Relaxed point defects in CaNbO4 (P-1)

Each is one defect in a periodic cell, named by the atoms that it adds and removes. Nearby atoms may have rearranged, and its site needn't be the most stable one. Unless it was free, the lattice is the bulk crystal's, which may come from another functional.

Zr in place of one Nb atom (Ca12Nb11O48Zr, charge -1), loosely relaxed in r2SCAN:
72
Lattice="-3.4069 7.3231 5.9626 -10.5793 -0.0105 -0.0475 0.0457 -8.7915 5.9323" pbc="T T T"
Nb -1.307 -0.195 0.875
Nb -6.65 -0.044 1.258
O -5.897 -1.317 2.337
O -0.671 -1.185 2.278
O -2.178 1.016 2.29
O -7.286 0.971 2.8
O -8.414 3.513 3.462
O -2.458 -4.575 3.583
O -7.684 -4.494 3.593
O -9.23 -2.298 3.606
O -3.858 -2.34 3.587
O -9.517 2.505 3.561
O -1.77 0.885 3.656
O -3.27 3.104 3.665
Ca -6.271 -6.197 4.517
Ca -0.996 -6.232 4.508
Ca -5.509 -0.92 4.55
Ca -10.919 -0.814 4.499
Ca -10.262 4.572 4.548
Ca -4.99 4.55 4.552
Zr -7.905 1.873 4.723
Nb -8.589 -3.308 4.987
Nb -3.289 -3.34 5.004
Nb -2.633 2.102 5.065
O -10.036 -4.647 5.442
O -4.748 -4.661 5.472
O -9.363 0.573 5.487
O -4.065 0.704 5.46
O -6.426 3.072 5.549
O -3.496 6.116 5.517
O -8.879 6.116 5.635
O -2.529 -7.594 5.717
O -7.76 -7.482 5.749
O -7.114 -2.205 5.664
O -1.859 -2.172 5.697
O -11.776 3.228 5.699
O -6.701 0.557 5.965
O -2.078 -4.709 6.135
O -12.005 0.688 6.131
O -7.377 -4.702 6.16
O -9.071 3.065 6.189
O -6.164 5.983 6.183
O -10.439 -7.593 6.307
O -4.472 -2.253 6.328
O -9.748 -2.245 6.344
O -3.835 3.086 6.415
O -11.496 6.202 6.413
O -5.131 -7.637 6.549
Nb -5.318 1.739 6.736
Nb -10.459 1.79 6.731
Nb -11.211 -3.551 6.775
Nb -5.91 -3.598 6.829
Ca -3.564 -6.078 7.336
Ca -8.955 -6.037 7.266
Ca -8.241 -0.685 7.301
Ca -2.965 -0.661 7.339
Ca -7.692 4.584 7.25
Ca -12.943 4.659 7.321
O -5.246 -4.585 8.22
O -10.616 -4.484 8.191
O -12.1 -2.353 8.218
O -6.784 -2.383 8.232
O -4.738 0.711 8.173
O -9.81 0.884 8.19
O -6.258 2.885 8.173
O -11.414 2.989 8.167
O -6.46 -2.557 9.621
O -11.698 -2.483 9.591
O -13.211 -0.287 9.581
O -8.109 -0.462 9.655
Nb -12.587 -1.285 11
Nb -7.439 -1.426 11.059

Zr in place of one Nb atom (Ca12Nb11O48Zr, charge +1), loosely relaxed in r2SCAN:
72
Lattice="-3.4069 7.3231 5.9626 -10.5793 -0.0105 -0.0475 0.0457 -8.7915 5.9323" pbc="T T T"
Nb -6.613 -0.17 0.943
Nb -1.35 -0.2 0.917
O -0.718 -1.204 2.3
O -2.195 1.036 2.306
O -6.025 -1.089 2.399
O -7.748 1.027 2.768
O -6.984 2.318 2.899
O -8.041 3.323 3.244
O -2.463 -4.565 3.641
O -7.676 -4.449 3.586
O -3.95 -2.37 3.627
O -9.264 -2.29 3.625
O -1.78 0.905 3.669
O -3.387 3.061 3.692
Ca -6.281 -6.161 4.507
Ca -1 -6.2 4.525
Ca -10.961 -0.85 4.524
Ca -5.526 -0.934 4.617
Ca -10.445 4.643 4.597
Ca -5.069 4.552 4.586
Zr -7.938 1.957 4.923
Nb -8.605 -3.292 5.003
Nb -3.304 -3.345 5.044
Nb -2.716 2.07 5.068
O -9.442 0.665 5.418
O -10.038 -4.659 5.479
O -4.741 -4.675 5.522
O -4.116 0.691 5.509
O -3.569 6.113 5.525
O -8.922 6.113 5.612
O -2.531 -7.559 5.693
O -7.155 -2.185 5.7
O -1.858 -2.216 5.739
O -6.51 3.14 5.749
O -11.857 3.211 5.684
O -7.784 -7.553 5.765
O -6.754 0.606 5.976
O -9.191 3.157 6.033
O -7.376 -4.707 6.134
O -2.069 -4.724 6.204
O -12.053 0.674 6.178
O -6.239 6.027 6.22
O -10.467 -7.611 6.326
O -4.498 -2.247 6.349
O -11.518 6.074 6.265
O -9.787 -2.26 6.373
O -5.163 -7.613 6.468
O -3.879 3.073 6.459
Nb -10.56 1.805 6.725
Nb -11.201 -3.605 6.843
Nb -5.93 -3.587 6.845
Nb -5.333 1.749 6.818
Ca -8.979 -6.037 7.149
Ca -8.282 -0.696 7.305
Ca -7.702 4.584 7.313
Ca -3.611 -6.051 7.353
Ca -3.002 -0.698 7.363
Ca -13.008 4.636 7.351
O -5.225 -4.509 8.248
O -12.143 -2.412 8.226
O -6.853 -2.394 8.244
O -4.777 0.695 8.222
O -9.807 0.943 8.156
O -6.275 2.892 8.24
O -11.399 3.048 8.162
O -10.506 -4.584 8.255
O -6.527 -2.552 9.628
O -11.779 -2.524 9.601
O -8.093 -0.411 9.627
O -13.231 -0.29 9.585
Nb -12.675 -1.315 10.991
Nb -7.395 -1.342 11.024

Zr in place of one Nb atom (Ca12Nb11O48Zr, atomic moments summing to 0.9 μB), loosely relaxed in r2SCAN:
72
Lattice="-3.4069 7.3231 5.9626 -10.5793 -0.0105 -0.0475 0.0457 -8.7915 5.9323" pbc="T T T"
Nb -1.352 -0.216 0.9
Nb -6.743 -0.02 1.228
O -0.703 -1.206 2.296
O -2.187 1.009 2.316
O -5.967 -1.226 2.368
O -7.649 0.966 2.68
O -7.149 3.253 3.07
O -8.437 3.606 3.397
O -2.471 -4.593 3.601
O -7.67 -4.478 3.59
O -9.295 -2.363 3.65
O -3.866 -2.347 3.583
O -1.767 0.883 3.679
O -3.415 2.984 3.707
Ca -1.044 -6.261 4.526
Ca -6.275 -6.187 4.503
Ca -10.95 -0.865 4.513
Ca -5.524 -0.938 4.56
Ca -5.035 4.547 4.577
Ca -10.388 4.684 4.63
Zr -7.89 1.926 4.77
Nb -8.597 -3.341 5.027
Nb -3.285 -3.347 5.001
Nb -2.694 2.045 5.09
O -9.429 0.681 5.339
O -10.03 -4.706 5.499
O -4.745 -4.656 5.465
O -4.103 0.662 5.511
O -3.546 6.092 5.534
O -2.575 -7.61 5.737
O -7.811 -7.5 5.688
O -7.139 -2.196 5.678
O -1.837 -2.236 5.734
O -6.491 3.092 5.68
O -11.834 3.212 5.678
O -8.918 6.106 5.673
O -6.766 0.585 5.91
O -9.147 3.107 6.025
O -7.346 -4.71 6.174
O -2.082 -4.746 6.151
O -12.021 0.659 6.173
O -6.216 5.971 6.212
O -10.473 -7.616 6.318
O -4.489 -2.219 6.275
O -11.521 6.151 6.345
O -9.755 -2.317 6.417
O -3.863 3.035 6.486
O -5.203 -7.624 6.564
Nb -10.511 1.806 6.704
Nb -11.216 -3.649 6.843
Nb -5.882 -3.562 6.829
Nb -5.349 1.722 6.789
Ca -8.942 -6.084 7.201
Ca -3.584 -6.084 7.343
Ca -8.239 -0.718 7.315
Ca -2.997 -0.711 7.343
Ca -12.986 4.643 7.348
Ca -7.757 4.583 7.282
O -9.732 0.957 8.127
O -4.974 -4.341 8.206
O -12.118 -2.409 8.217
O -4.846 0.64 8.196
O -6.301 2.863 8.202
O -11.38 3.026 8.158
O -10.657 -4.671 8.261
O -6.828 -2.418 8.25
O -6.517 -2.582 9.643
O -11.754 -2.518 9.597
O -13.283 -0.328 9.564
O -8.168 -0.503 9.659
Nb -12.654 -1.31 10.987
Nb -7.483 -1.434 11.075

Mo in place of one Nb atom (Ca12MoNb11O48, charge -1), loosely relaxed in r2SCAN:
72
Lattice="-3.4069 7.3231 5.9626 -10.5793 -0.0105 -0.0475 0.0457 -8.7915 5.9323" pbc="T T T"
Nb -1.319 -0.151 0.868
Nb -6.806 -0.082 1.083
O -8.128 0.729 2.026
O -6.025 -1.193 2.343
O -0.675 -1.128 2.285
O -2.186 1.071 2.286
O -7.683 -4.457 3.578
O -9.236 -2.286 3.592
O -2.404 -4.436 3.667
O -3.953 -2.261 3.669
O -1.798 0.922 3.657
O -8.526 3.102 3.65
O -3.349 3.084 3.664
O -6.617 1.226 3.94
Ca -6.231 -6.146 4.475
Ca -10.867 -0.757 4.462
Ca -0.998 -6.203 4.586
Ca -5.602 -0.788 4.571
Ca -10.291 4.612 4.555
Ca -5.037 4.561 4.581
Mo -7.814 2.052 4.855
Nb -8.591 -3.27 4.985
Nb -3.307 -3.256 5.059
Nb -2.7 2.11 5.071
O -9.251 0.839 5.299
O -7.767 -7.509 5.399
O -10.034 -4.627 5.418
O -4.743 -4.619 5.51
O -3.568 6.103 5.533
O -4.103 0.732 5.578
O -8.846 6.08 5.559
O -2.557 -7.55 5.741
O -7.13 -2.158 5.684
O -1.818 -2.15 5.683
O -11.813 3.23 5.666
O -6.59 3.2 5.722
O -11.952 0.701 6.073
O -11.477 6.045 6.085
O -10.457 -7.569 6.229
O -7.388 -4.677 6.152
O -2.094 -4.684 6.196
O -6.203 6.04 6.22
O -9.768 -2.218 6.324
O -9.124 3.159 6.3
O -4.478 -2.212 6.41
O -6.814 0.719 6.434
O -3.889 3.182 6.372
O -5.221 -7.618 6.486
Nb -10.504 1.876 6.749
Nb -11.19 -3.589 6.787
Nb -5.925 -3.571 6.848
Nb -5.311 1.801 6.905
Ca -8.922 -6.103 7.23
Ca -3.645 -6.076 7.337
Ca -2.936 -0.648 7.288
Ca -12.973 4.737 7.276
Ca -8.277 -0.717 7.378
Ca -7.76 4.711 7.352
O -9.87 0.863 8.133
O -10.5 -4.562 8.18
O -5.312 -4.579 8.242
O -12.123 -2.417 8.155
O -11.466 3.013 8.163
O -6.817 -2.381 8.259
O -4.607 0.87 8.295
O -6.179 3.065 8.257
O -11.791 -2.602 9.533
O -13.34 -0.42 9.482
O -6.464 -2.529 9.644
O -8.085 -0.4 9.649
Nb -12.636 -1.326 10.909
Nb -7.467 -1.378 11.076

Mo in place of one Nb atom (Ca12MoNb11O48, charge -3), loosely relaxed in r2SCAN:
72
Lattice="-3.4069 7.3231 5.9626 -10.5793 -0.0105 -0.0475 0.0457 -8.7915 5.9323" pbc="T T T"
Nb -1.174 -0.081 0.756
Nb -6.844 -0.036 1.121
O -8.137 0.754 2.128
O -0.525 -1.035 2.195
O -2.189 1.044 2.234
O -5.978 -1.117 2.373
O -7.715 -4.453 3.643
O -2.419 -4.474 3.645
O -4.025 -2.368 3.627
O -1.825 0.898 3.62
O -9.37 -2.369 3.673
O -3.373 3.043 3.657
O -8.491 3.143 3.66
O -6.572 1.247 3.995
Ca -10.882 -0.732 4.414
Ca -6.246 -6.164 4.515
Ca -4.987 4.606 4.545
Ca -0.915 -6.181 4.576
Ca -5.641 -0.849 4.597
Ca -10.245 4.66 4.57
Mo -7.807 2.067 4.866
Nb -3.282 -3.257 5.05
Nb -8.746 -3.329 5.108
Nb -2.693 2.084 5.056
O -9.276 0.875 5.278
O -3.424 6.148 5.343
O -7.759 -7.508 5.493
O -10.068 -4.656 5.527
O -4.765 -4.632 5.544
O -1.836 -2.092 5.494
O -4.113 0.718 5.565
O -11.811 3.231 5.647
O -8.759 6.053 5.618
O -2.517 -7.528 5.719
O -7.241 -2.162 5.749
O -6.574 3.223 5.717
O -2.08 -4.708 6.101
O -11.948 0.705 6.089
O -10.433 -7.543 6.157
O -7.426 -4.692 6.184
O -11.432 6.003 6.229
O -6.096 6.054 6.156
O -4.566 -2.177 6.303
O -9.117 3.178 6.328
O -3.875 3.156 6.37
O -5.194 -7.603 6.499
O -9.883 -2.268 6.523
O -6.863 0.727 6.456
Nb -5.954 -3.563 6.827
Nb -10.508 1.909 6.774
Nb -5.328 1.775 6.897
Nb -11.436 -3.517 7.086
Ca -9.004 -6.128 7.211
Ca -3.617 -6.033 7.307
Ca -2.975 -0.708 7.279
Ca -12.955 4.721 7.308
Ca -7.707 4.754 7.327
Ca -8.328 -0.753 7.436
O -2.336 -2.833 7.981
O -5.323 -4.557 8.233
O -9.858 0.9 8.15
O -11.464 3.028 8.209
O -6.143 3.076 8.227
O -10.666 -4.732 8.263
O -6.805 -2.357 8.26
O -4.652 0.812 8.277
O -13.188 -0.29 9.422
O -11.049 -2.222 9.542
O -6.437 -2.508 9.643
O -8.084 -0.401 9.679
Nb -12.349 -1.456 10.597
Nb -7.439 -1.373 11.106

Mo in place of one Nb atom (Ca12MoNb11O48, charge -2, atomic moments summing to 0.9 μB), loosely relaxed in r2SCAN:
72
Lattice="-3.4069 7.3231 5.9626 -10.5793 -0.0105 -0.0475 0.0457 -8.7915 5.9323" pbc="T T T"
Nb -1.321 -0.151 0.858
Nb -6.808 -0.077 1.048
O -8.124 0.715 2.022
O -5.983 -1.141 2.324
O -0.68 -1.111 2.282
O -2.19 1.065 2.269
O -7.08 -4.129 3.63
O -9.206 -2.197 3.551
O -1.846 0.883 3.649
O -3.407 3.042 3.617
O -2.365 -4.421 3.667
O -3.954 -2.297 3.672
O -8.636 3.042 3.724
O -6.697 1.188 4.016
Ca -6.209 -6.14 4.483
Ca -10.847 -0.731 4.482
Ca -10.303 4.594 4.528
Ca -0.951 -6.195 4.558
Ca -5.604 -0.83 4.563
Ca -5.084 4.533 4.601
Nb -8.458 -3.347 4.754
Mo -7.908 1.992 4.949
Nb -2.724 2.118 5.037
Nb -3.288 -3.266 5.073
O -9.94 -4.611 5.29
O -7.77 -7.529 5.377
O -9.283 0.809 5.371
O -4.702 -4.643 5.549
O -11.858 3.252 5.532
O -8.842 6.064 5.533
O -3.575 6.089 5.521
O -4.146 0.726 5.575
O -2.536 -7.547 5.719
O -7.138 -2.186 5.672
O -1.809 -2.128 5.67
O -6.675 3.203 5.774
O -11.994 0.725 6.084
O -11.486 6.021 6.081
O -10.441 -7.584 6.221
O -2.019 -4.677 6.154
O -9.734 -2.216 6.236
O -6.216 6.037 6.229
O -7.37 -4.723 6.258
O -3.943 3.189 6.312
O -4.48 -2.209 6.387
O -5.217 -7.608 6.466
O -6.862 0.721 6.516
O -9.277 3.13 6.477
Nb -11.095 -3.534 6.706
Nb -5.936 -3.58 6.858
Nb -5.336 1.789 6.899
Nb -10.712 1.941 7.006
Ca -8.918 -6.108 7.251
Ca -3.621 -6.052 7.297
Ca -2.952 -0.636 7.277
Ca -13.021 4.712 7.258
Ca -8.329 -0.756 7.363
Ca -7.788 4.679 7.374
O -10.407 -4.493 8.115
O -12.102 -2.422 8.106
O -9.974 0.723 8.167
O -12.065 2.721 8.155
O -5.28 -4.544 8.262
O -6.814 -2.371 8.259
O -4.608 0.87 8.283
O -6.115 3.114 8.253
O -11.794 -2.624 9.495
O -13.364 -0.464 9.475
O -6.462 -2.528 9.646
O -8.065 -0.396 9.642
Nb -12.635 -1.362 10.887
Nb -7.465 -1.38 11.069

Mo in place of one Nb atom (Ca12MoNb11O48, atomic moments summing to 0.9 μB), loosely relaxed in r2SCAN:
72
Lattice="-3.4069 7.3231 5.9626 -10.5793 -0.0105 -0.0475 0.0457 -8.7915 5.9323" pbc="T T T"
Nb -1.316 -0.164 0.88
Nb -6.641 -0.148 0.932
O -7.825 0.963 2.029
O -5.984 -1.155 2.306
O -0.681 -1.149 2.286
O -2.208 1.045 2.28
O -7.702 -4.459 3.592
O -2.391 -4.426 3.641
O -9.231 -2.261 3.586
O -3.973 -2.275 3.642
O -3.338 3.096 3.642
O -1.827 0.903 3.652
O -8.621 3.073 3.678
O -6.94 1.013 3.886
Ca -6.246 -6.161 4.485
Ca -10.918 -0.783 4.481
Ca -10.336 4.601 4.544
Ca -0.981 -6.179 4.562
Ca -5.618 -0.807 4.575
Ca -5.028 4.56 4.55
Mo -7.931 2.046 4.911
Nb -8.609 -3.255 4.986
Nb -3.321 -3.262 5.035
Nb -2.719 2.111 5.051
O -10.045 -4.618 5.432
O -9.352 0.82 5.353
O -7.765 -7.531 5.527
O -4.747 -4.628 5.488
O -4.148 0.743 5.537
O -8.836 6.092 5.504
O -3.548 6.104 5.524
O -6.604 3.158 5.636
O -2.507 -7.554 5.702
O -7.147 -2.156 5.685
O -1.851 -2.149 5.694
O -11.831 3.22 5.672
O -7.398 -4.675 6.129
O -12.016 0.698 6.092
O -11.468 6.054 6.136
O -2.101 -4.679 6.176
O -6.187 6.03 6.188
O -10.429 -7.591 6.286
O -9.795 -2.204 6.315
O -9.126 3.118 6.348
O -5.146 -7.621 6.404
O -4.494 -2.221 6.386
O -6.855 0.735 6.394
O -3.92 3.172 6.355
Nb -11.213 -3.57 6.782
Nb -5.931 -3.585 6.827
Nb -10.566 1.843 6.792
Nb -5.33 1.781 6.889
Ca -8.956 -6.015 7.224
Ca -3.621 -6.065 7.316
Ca -2.966 -0.663 7.311
Ca -12.992 4.701 7.286
Ca -7.713 4.681 7.332
Ca -8.3 -0.713 7.359
O -5.317 -4.596 8.219
O -10.538 -4.543 8.186
O -12.133 -2.4 8.173
O -6.834 -2.395 8.227
O -9.954 0.806 8.163
O -11.494 3.011 8.182
O -6.173 3.06 8.233
O -4.632 0.828 8.269
O -11.776 -2.566 9.545
O -13.302 -0.366 9.52
O -6.459 -2.544 9.601
O -8.019 -0.354 9.609
Nb -12.647 -1.329 10.924
Nb -7.386 -1.357 11.001

Hf in place of one Nb atom (Ca12HfNb11O48, charge -1), loosely relaxed in r2SCAN:
72
Lattice="-3.4069 7.3231 5.9626 -10.5793 -0.0105 -0.0475 0.0457 -8.7915 5.9323" pbc="T T T"
Nb -6.586 -0.176 0.865
Nb -1.294 -0.16 0.897
O -5.963 -1.196 2.246
O -0.666 -1.158 2.294
O -7.456 1.021 2.25
O -2.199 1.045 2.286
O -7.751 -4.493 3.621
O -2.436 -4.469 3.648
O -9.252 -2.272 3.616
O -3.957 -2.26 3.62
O -7.04 0.871 3.616
O -8.68 3.18 3.605
O -1.818 0.897 3.659
O -3.346 3.104 3.654
Ca -6.27 -6.166 4.51
Ca -0.971 -6.159 4.528
Ca -10.943 -0.789 4.521
Ca -5.655 -0.786 4.523
Ca -10.287 4.545 4.5
Ca -5.049 4.56 4.562
Nb -8.628 -3.276 5.01
Nb -3.341 -3.256 5.022
Hf -8.001 2.089 5.002
Nb -2.708 2.112 5.062
O -10.071 -4.628 5.452
O -4.781 -4.615 5.466
O -9.467 0.705 5.491
O -4.149 0.751 5.493
O -8.815 6.129 5.469
O -3.535 6.12 5.511
O -7.752 -7.543 5.653
O -2.461 -7.526 5.69
O -7.153 -2.173 5.676
O -1.869 -2.157 5.7
O -11.811 3.201 5.669
O -6.488 3.208 5.727
O -12.099 0.688 6.144
O -7.415 -4.687 6.158
O -2.143 -4.676 6.16
O -6.774 0.661 6.194
O -11.47 6.055 6.152
O -6.176 6.074 6.182
O -10.393 -7.603 6.342
O -5.104 -7.59 6.354
O -9.791 -2.244 6.368
O -4.507 -2.218 6.373
O -9.191 3.142 6.399
O -3.855 3.151 6.399
Nb -11.248 -3.591 6.795
Nb -5.943 -3.579 6.823
Nb -10.583 1.78 6.802
Nb -5.338 1.803 6.821
Ca -3.614 -6.052 7.331
Ca -8.305 -0.667 7.306
Ca -3.02 -0.652 7.337
Ca -12.951 4.675 7.308
Ca -7.671 4.66 7.302
Ca -8.9 -6.054 7.365
O -10.698 -4.619 8.187
O -5.298 -4.572 8.215
O -12.123 -2.355 8.18
O -6.824 -2.361 8.21
O -9.982 0.785 8.226
O -4.68 0.823 8.242
O -11.546 2.965 8.211
O -6.215 3.008 8.237
O -11.731 -2.511 9.55
O -6.425 -2.498 9.579
O -13.271 -0.322 9.558
O -7.965 -0.301 9.576
Nb -12.631 -1.319 10.952
Nb -7.341 -1.304 10.971

Hf in place of one Nb atom (Ca12HfNb11O48, charge +1), loosely relaxed in r2SCAN:
72
Lattice="-3.4069 7.3231 5.9626 -10.5793 -0.0105 -0.0475 0.0457 -8.7915 5.9323" pbc="T T T"
Nb -6.608 -0.185 0.944
Nb -1.349 -0.198 0.914
O -0.72 -1.205 2.295
O -2.203 1.033 2.304
O -6.015 -1.132 2.38
O -7.696 0.983 2.849
O -6.979 2.29 2.919
O -8.068 3.275 3.271
O -2.457 -4.554 3.641
O -7.682 -4.452 3.581
O -3.943 -2.359 3.628
O -9.26 -2.286 3.619
O -1.793 0.898 3.667
O -3.391 3.062 3.694
Ca -6.287 -6.158 4.503
Ca -1 -6.195 4.524
Ca -10.957 -0.843 4.519
Ca -5.54 -0.924 4.604
Ca -10.443 4.638 4.594
Ca -5.077 4.553 4.582
Hf -7.933 1.961 4.937
Nb -8.606 -3.289 4.998
Nb -3.305 -3.337 5.044
Nb -2.718 2.069 5.068
O -9.436 0.681 5.4
O -10.039 -4.656 5.479
O -4.744 -4.67 5.516
O -4.123 0.691 5.51
O -3.571 6.116 5.519
O -8.929 6.119 5.596
O -2.528 -7.554 5.691
O -7.156 -2.181 5.692
O -1.857 -2.209 5.741
O -6.511 3.137 5.739
O -11.853 3.206 5.677
O -7.783 -7.554 5.789
O -6.769 0.621 5.972
O -9.172 3.148 6.029
O -7.38 -4.704 6.132
O -2.071 -4.717 6.207
O -12.05 0.673 6.171
O -6.242 6.031 6.216
O -10.466 -7.608 6.335
O -4.501 -2.241 6.348
O -11.518 6.069 6.263
O -9.786 -2.255 6.365
O -5.158 -7.622 6.476
O -3.876 3.069 6.464
Nb -10.556 1.803 6.718
Nb -11.201 -3.598 6.842
Nb -5.931 -3.583 6.838
Nb -5.335 1.749 6.818
Ca -8.981 -6.029 7.154
Ca -8.28 -0.692 7.302
Ca -13.009 4.635 7.348
Ca -7.7 4.583 7.316
Ca -3.613 -6.049 7.354
Ca -3.003 -0.693 7.365
O -9.812 0.935 8.15
O -5.233 -4.509 8.243
O -12.132 -2.399 8.229
O -6.859 -2.394 8.24
O -4.784 0.691 8.223
O -6.272 2.897 8.24
O -11.406 3.04 8.157
O -10.505 -4.579 8.254
O -11.773 -2.516 9.606
O -6.531 -2.55 9.624
O -8.087 -0.395 9.627
O -13.226 -0.285 9.592
Nb -12.675 -1.313 11
Nb -7.394 -1.335 11.021

Hf in place of one Nb atom (Ca12HfNb11O48, atomic moments summing to 0.9 μB), loosely relaxed in r2SCAN:
72
Lattice="-3.4069 7.3231 5.9626 -10.5793 -0.0105 -0.0475 0.0457 -8.7915 5.9323" pbc="T T T"
Nb -6.617 -0.122 0.927
Nb -1.32 -0.168 0.963
O -0.652 -1.154 2.346
O -6.037 -1.109 2.347
O -2.234 1.01 2.395
O -7.504 1.085 2.405
O -2.352 -4.552 3.28
O -3.956 -2.268 3.568
O -8.573 3.26 3.563
O -7.656 -4.438 3.651
O -9.205 -2.266 3.693
O -6.985 1.01 3.71
O -1.92 0.825 3.786
O -3.599 2.935 3.888
O -7.263 3.564 3.918
Ca -6.271 -6.15 4.544
Ca -0.948 -6.213 4.603
Ca -10.896 -0.815 4.571
Ca -5.543 -0.795 4.62
Ca -10.42 4.574 4.609
Ca -5.155 4.58 4.599
Nb -3.174 -3.479 4.7
Nb -8.554 -3.269 5.08
Nb -2.807 1.996 5.249
O -4.674 -4.627 5.349
Hf -7.821 2.087 5.34
O -9.979 -4.683 5.513
O -1.782 -2.36 5.519
O -9.406 0.757 5.523
O -3.581 6.107 5.544
O -8.865 6.151 5.555
O -7.785 -7.545 5.735
O -7.111 -2.114 5.724
O -11.89 3.159 5.726
O -2.487 -7.531 5.762
O -4.244 0.748 5.803
O -2.07 -4.79 6.186
O -7.279 -4.655 6.181
O -4.411 -2.228 6.226
O -12.077 0.605 6.222
O -11.479 6.06 6.204
O -6.21 6.077 6.232
O -9.215 3.211 6.331
O -10.42 -7.623 6.366
O -5.119 -7.576 6.436
O -9.775 -2.284 6.42
O -6.447 3.225 6.365
O -6.784 0.742 6.465
Nb -11.225 -3.668 6.815
Nb -5.769 -3.481 6.78
Nb -10.599 1.773 6.813
O -3.763 2.954 6.859
Ca -8.882 -6.031 7.213
Nb -5.307 1.808 7.332
Ca -7.806 4.796 7.343
Ca -3.568 -6.051 7.443
Ca -3.048 -0.772 7.382
Ca -8.31 -0.714 7.385
Ca -12.936 4.668 7.419
O -10.62 -4.674 8.239
O -4.983 -4.341 8.192
O -12.151 -2.452 8.193
O -6.794 -2.375 8.23
O -9.95 0.823 8.239
O -11.443 3.018 8.241
O -4.805 0.428 8.448
O -11.787 -2.579 9.573
O -6.467 -2.501 9.61
O -13.173 -0.313 9.591
O -7.997 -0.304 9.636
Nb -12.657 -1.356 10.985
Nb -7.355 -1.289 11.028

Cr in place of one Nb atom (Ca12CrNb11O48, charge +1), loosely relaxed in r2SCAN:
72
Lattice="-3.4069 7.3231 5.9626 -10.5793 -0.0105 -0.0475 0.0457 -8.7915 5.9323" pbc="T T T"
Nb -1.32 -0.174 0.89
Nb -6.604 -0.15 0.903
O -0.689 -1.169 2.284
O -5.995 -1.119 2.327
O -2.218 1.036 2.28
O -7.515 1.116 2.387
O -2.416 -4.456 3.607
O -7.658 -4.438 3.591
O -9.237 -2.274 3.592
O -3.964 -2.279 3.64
O -3.328 3.107 3.649
O -1.83 0.899 3.65
O -7.2 0.984 3.739
O -8.574 2.915 3.751
Ca -6.259 -6.172 4.5
Ca -0.982 -6.162 4.525
Ca -10.913 -0.797 4.485
Ca -5.051 4.561 4.536
Ca -5.631 -0.816 4.568
Ca -10.351 4.593 4.569
Nb -8.603 -3.264 4.992
Nb -3.309 -3.269 5.031
Cr -8.013 2.101 5.033
Nb -2.721 2.101 5.042
O -9.332 0.859 5.384
O -10.024 -4.631 5.459
O -4.733 -4.638 5.486
O -4.151 0.738 5.504
O -3.548 6.124 5.501
O -6.684 3.114 5.591
O -8.862 6.111 5.552
O -2.488 -7.554 5.676
O -7.775 -7.529 5.716
O -7.144 -2.163 5.691
O -1.84 -2.164 5.709
O -11.841 3.211 5.689
O -7.386 -4.688 6.127
O -12.016 0.685 6.103
O -6.873 0.744 6.107
O -2.068 -4.68 6.179
O -6.192 6.025 6.179
O -11.485 6.074 6.205
O -10.423 -7.596 6.333
O -9.787 -2.201 6.322
O -9.096 3.104 6.278
O -3.97 3.153 6.35
O -5.13 -7.6 6.383
O -4.489 -2.225 6.375
Nb -11.187 -3.577 6.81
Nb -5.92 -3.589 6.819
Nb -10.571 1.811 6.786
Nb -5.367 1.763 6.825
Ca -8.914 -6.042 7.257
Ca -3.603 -6.045 7.31
Ca -8.273 -0.684 7.317
Ca -2.97 -0.68 7.332
Ca -13.006 4.67 7.304
Ca -7.715 4.688 7.345
O -5.312 -4.597 8.218
O -10.459 -4.533 8.218
O -12.114 -2.401 8.21
O -6.849 -2.4 8.215
O -4.756 0.741 8.203
O -9.953 0.803 8.167
O -6.231 2.995 8.204
O -11.412 3.052 8.176
O -6.503 -2.563 9.595
O -11.74 -2.527 9.585
O -8.009 -0.352 9.592
O -13.253 -0.299 9.558
Nb -12.651 -1.306 10.961
Nb -7.365 -1.334 10.988

Cr in place of one Nb atom (Ca12CrNb11O48, charge -1), loosely relaxed in r2SCAN:
72
Lattice="-3.4069 7.3231 5.9626 -10.5793 -0.0105 -0.0475 0.0457 -8.7915 5.9323" pbc="T T T"
Nb -1.325 -0.181 0.854
Nb -6.756 -0.059 1.033
O -7.969 0.866 2.027
O -0.694 -1.152 2.283
O -5.96 -1.106 2.346
O -2.158 1.079 2.253
O -7.69 -4.464 3.571
O -9.225 -2.273 3.577
O -1.757 0.952 3.623
O -3.339 3.098 3.606
O -2.46 -4.478 3.654
O -3.951 -2.261 3.664
O -8.557 3.075 3.708
O -6.971 1.153 4.133
Ca -10.854 -0.743 4.449
Ca -6.214 -6.154 4.457
Ca -0.972 -6.203 4.568
Ca -5.613 -0.784 4.617
Ca -5.069 4.536 4.561
Ca -10.315 4.626 4.573
Cr -7.953 2.141 4.893
Nb -8.589 -3.276 4.968
Nb -3.3 -3.253 5.045
Nb -2.696 2.128 5.018
O -7.763 -7.531 5.343
O -10.024 -4.633 5.422
O -9.221 0.919 5.352
O -4.729 -4.628 5.504
O -4.075 0.746 5.508
O -8.847 6.09 5.533
O -3.573 6.076 5.538
O -2.523 -7.573 5.703
O -7.128 -2.189 5.666
O -1.804 -2.15 5.665
O -6.698 3.091 5.698
O -11.841 3.247 5.669
O -11.936 0.709 6.043
O -7.379 -4.698 6.126
O -11.498 6.057 6.14
O -2.069 -4.683 6.186
O -6.216 6.011 6.204
O -10.434 -7.604 6.254
O -9.766 -2.204 6.301
O -9.176 3.22 6.279
O -3.953 3.21 6.254
O -5.185 -7.596 6.43
O -4.463 -2.231 6.417
O -6.566 0.458 6.539
Nb -10.516 1.898 6.749
Nb -11.175 -3.578 6.781
Nb -5.922 -3.589 6.833
Nb -5.309 1.781 6.896
Ca -8.918 -6.085 7.204
Ca -3.619 -6.076 7.294
Ca -2.918 -0.631 7.274
Ca -13.012 4.698 7.265
Ca -8.268 -0.709 7.361
Ca -7.773 4.704 7.353
O -9.871 0.873 8.124
O -5.336 -4.623 8.224
O -10.451 -4.536 8.177
O -12.12 -2.43 8.153
O -6.844 -2.421 8.237
O -11.486 3.017 8.163
O -6.282 2.981 8.247
O -4.344 1.09 8.268
O -11.802 -2.629 9.532
O -13.412 -0.508 9.484
O -6.482 -2.565 9.619
O -8.052 -0.393 9.617
Nb -12.642 -1.349 10.905
Nb -7.448 -1.383 11.035
